Relaxed surfaces of Ag3PS4 (Pmn21)

Miller indices refer to the conventional cell with roughly a = 7.6 Å, b = 6.9 Å, c = 6.5 Å. A slab's termination, or an adsorbate's site, needn't be the most stable one. Unless it was free, the lattice is the bulk crystal's, which may come from another functional.

A (010) slab (12 Ag, 4 P and 16 S atoms), relaxed in r2SCAN+rVV10:
32
Lattice="6.3614 0 0 0 7.558 0 0 0 26.2963" pbc="T T F"
S 5.939 2.106 7.118
S 5.939 5.452 7.118
Ag 3.746 1.716 8.142
Ag 3.746 5.842 8.142
P 0.144 3.779 8.171
S 2.2 3.779 8.253
Ag 6.147 0 8.567
S 2.385 0 9.292
S 5.591 3.779 10.051
Ag 2.941 3.779 10.696
S 5.382 0 11.029
P 3.336 0 11.127
Ag 0.322 2.212 11.646
Ag 0.322 5.346 11.646
S 2.735 1.683 12.158
S 2.735 5.875 12.158
S 5.916 2.096 14.138
S 5.916 5.462 14.138
Ag 3.502 1.567 14.65
Ag 3.502 5.991 14.65
P 0.155 3.779 15.169
S 2.201 3.779 15.267
Ag 6.121 0 15.6
S 2.41 0 16.245
S 5.566 3.779 17.005
Ag 2.966 3.779 17.73
S 5.381 0 18.043
P 3.325 0 18.125
Ag 0.565 2.063 18.154
Ag 0.565 5.495 18.154
S 2.758 1.673 19.179
S 2.758 5.885 19.179

A (120) slab (24 Ag, 8 P and 32 S atoms), relaxed in r2SCAN+rVV10 with the first 24 atoms held:
64
Lattice="6.3614 0 0 0 16.6347 0 0 0 28.1773" pbc="T T F"
S 5.954 10.655 11.745
P 0.197 12.612 12.018
S 2.242 12.65 12.102
Ag 3.538 10.374 12.413
Ag 0.357 2.827 12.609
S 5.423 0.55 12.92
P 3.377 0.589 13.005
S 2.773 2.546 13.278
S 5.954 6.812 13.51
Ag 3.538 7.502 13.733
S 5.602 13.373 13.676
Ag 6.146 9.303 13.868
Ag 2.965 13.664 14.309
Ag 0.357 15.466 14.445
S 2.422 9.594 14.501
S 2.773 16.156 14.667
S 5.954 3.787 14.9
P 0.197 5.744 15.173
S 2.242 5.782 15.257
Ag 3.538 3.506 15.568
Ag 0.357 12.594 15.764
S 5.423 10.317 16.076
P 3.377 10.356 16.16
S 2.773 12.313 16.433
S 5.999 3.724 7.141
Ag 3.831 4.587 8.002
S 2.813 6.832 7.953
Ag 0.584 5.774 8.171
S 6.062 0.699 8.534
P 0.243 2.66 8.788
S 2.302 2.723 8.878
Ag 3.851 0.792 9.573
S 5.614 7.346 9.633
P 3.545 7.495 9.751
S 3.109 9.467 9.971
Ag 0.731 9.179 10.176
S 5.995 13.606 10.306
S 5.686 3.512 10.471
Ag 6.221 16.093 10.757
Ag 3.793 14.404 11.022
Ag 3.011 3.863 11.074
Ag 0.445 5.662 11.294
S 2.896 6.378 11.402
S 2.43 16.447 11.35
S 5.611 6.52 16.827
S 6.077 16.589 16.775
Ag 3.625 0.671 16.884
Ag 6.191 2.47 17.104
Ag 0.612 8.564 17.155
Ag 3.04 6.874 17.42
S 2.505 2.821 17.706
S 2.814 9.362 17.872
Ag 3.912 13.789 18.002
S 6.29 13.501 18.206
P 0.364 15.473 18.427
S 2.434 15.622 18.544
Ag 0.67 5.541 18.605
S 5.483 3.61 19.299
P 3.424 3.673 19.39
S 2.882 5.634 19.643
Ag 3.765 0.559 20.007
Ag 0.65 1.746 20.175
S 5.993 16.135 20.224
S 2.818 2.609 21.037
